Relaxed surfaces of TlV8S2Se14 (Pm)

Miller indices refer to the conventional cell with roughly a = 12.0 Å, b = 6.8 Å, c = 8.2 Å, beta = 106.0°. A slab's termination, or an adsorbate's site, needn't be the most stable one. Unless it was free, the lattice is the bulk crystal's, which may come from another functional.

A (001) slab (2 S, 14 Se, 1 Tl and 8 V atoms, net moment 9.6 μB), relaxed in r2SCAN with the first 16 atoms held:
25
Lattice="6.8312 0 0 0 11.9362 0 0 0 20.0464" pbc="T T F"
Se 0 4.992 6.031
Se 3.416 10.929 6.045
Se 1.679 1.968 6.066
Se 5.152 1.968 6.066
Se 1.721 7.977 6.078
Se 5.111 7.977 6.078
Se 3.416 4.96 6.252
S 0 10.88 6.457
V 3.416 2.787 7.541
V 1.834 0.004 7.63
V 4.997 0.004 7.63
V 1.588 6.067 7.615
V 5.243 6.067 7.615
V 0 8.783 7.626
V 0 3.145 7.681
V 3.416 8.999 7.702
S 0 1.049 8.845
Se 1.76 4.011 9.123
Se 5.071 4.011 9.123
Se 3.416 6.979 9.114
Se 1.693 9.954 9.168
Se 5.139 9.954 9.168
Se 3.416 0.988 9.26
Se 0 6.97 9.286
Tl 0 2.547 11.242

A (001) slab with H added as an adsorbate (1 H, 2 S, 14 Se, 1 Tl and 8 V atoms, net moment 10.5 μB), relaxed in r2SCAN with the first 9 atoms held:
26
Lattice="6.8312 0 0 0 11.9362 0 0 0 20.0464" pbc="T T F"
Tl 0 2.537 6.31
Se 3.416 0.99 8.29
Se 0 6.966 8.261
Se 1.749 4.002 8.438
Se 5.082 4.002 8.438
Se 3.416 6.976 8.43
Se 1.69 9.958 8.382
Se 5.141 9.958 8.382
S 0 1.059 8.72
V 3.414 9.069 9.795
V 1.9 0.031 9.911
V 4.932 0.031 9.91
V 0 3.162 9.913
V 1.573 6.017 9.921
V 5.259 6.017 9.922
V 0.001 8.703 9.922
V 3.416 2.781 10.042
S 0 10.887 11.011
Se 3.416 4.944 11.297
Se 1.734 7.958 11.445
Se 5.097 7.958 11.444
Se 1.678 1.965 11.496
Se 5.154 1.965 11.496
Se 3.416 10.919 11.522
Se 0 5.009 11.554
H 0 10.876 12.359

A (001) slab with OH added as an adsorbate (1 H, 1 O, 2 S, 14 Se, 1 Tl and 8 V atoms, net moment 10.5 μB), relaxed in r2SCAN with the first 9 atoms held:
27
Lattice="6.8312 0 0 0 11.9362 0 0 0 20.0464" pbc="T T F"
Tl 0 2.537 6.31
Se 3.416 0.99 8.29
Se 0 6.966 8.261
Se 1.749 4.002 8.438
Se 5.082 4.002 8.438
Se 3.416 6.976 8.43
Se 1.69 9.958 8.382
Se 5.141 9.958 8.382
S 0 1.059 8.72
V 3.416 9.069 9.8
V 1.898 0.026 9.904
V 4.933 0.027 9.905
V 6.83 3.164 9.916
V 1.573 6.017 9.922
V 5.257 6.018 9.923
V 6.83 8.701 9.924
V 3.416 2.783 10.042
S 0 10.88 10.962
Se 3.415 4.946 11.302
Se 1.728 7.969 11.445
Se 5.103 7.968 11.447
Se 1.671 1.951 11.497
Se 5.16 1.951 11.499
Se 3.416 10.922 11.52
Se -0.001 5.013 11.555
O 0.003 10.808 12.615
H 0.009 11.724 12.936

A (001) slab with OH added as an adsorbate (1 H, 1 O, 2 S, 14 Se, 1 Tl and 8 V atoms, net moment 10.4 μB), relaxed in r2SCAN with the first 9 atoms held:
27
Lattice="6.8312 0 0 0 11.9362 0 0 0 20.0464" pbc="T T F"
Tl 0 2.537 6.31
Se 3.416 0.99 8.29
Se 0 6.966 8.261
Se 1.749 4.002 8.438
Se 5.082 4.002 8.438
Se 3.416 6.976 8.43
Se 1.69 9.958 8.382
Se 5.141 9.958 8.382
S 0 1.059 8.72
V 6.826 3.117 9.88
V 1.513 6.139 9.905
V 5.336 6.113 9.917
V 3.412 9.071 9.851
V 1.829 11.893 9.926
V 4.999 11.898 9.927
V 3.418 2.655 9.994
V 6.826 8.879 9.974
Se 3.419 4.945 11.032
S 6.829 10.907 11.156
Se 1.682 1.956 11.497
Se 5.144 1.954 11.496
Se 0.01 5.015 11.528
Se 1.729 7.978 11.471
Se 5.103 7.976 11.467
Se 3.415 10.915 11.535
O 3.49 4.984 12.84
H 2.855 4.318 13.142

A (001) slab (2 S, 14 Se, 1 Tl and 8 V atoms, net moment 9.7 μB), relaxed in r2SCAN with the first 9 atoms held:
25
Lattice="6.8312 0 0 0 11.9362 0 0 0 20.0464" pbc="T T F"
Tl 0 2.537 6.31
Se 3.416 0.99 8.29
Se 0 6.966 8.261
Se 1.749 4.002 8.438
Se 5.082 4.002 8.438
Se 3.416 6.976 8.43
Se 1.69 9.958 8.382
Se 5.141 9.958 8.382
S 0 1.059 8.72
V 0 3.143 9.888
V 1.579 6.061 9.917
V 5.252 6.061 9.917
V 3.416 9.034 9.86
V 1.826 11.906 9.922
V 5.006 11.906 9.922
V 3.416 2.746 10.022
V 0 8.864 9.955
S 0 10.899 11.147
Se 3.416 4.945 11.277
Se 1.682 1.957 11.488
Se 5.149 1.957 11.488
Se 0 5.006 11.523
Se 1.719 7.967 11.462
Se 5.113 7.967 11.462
Se 3.416 10.926 11.522
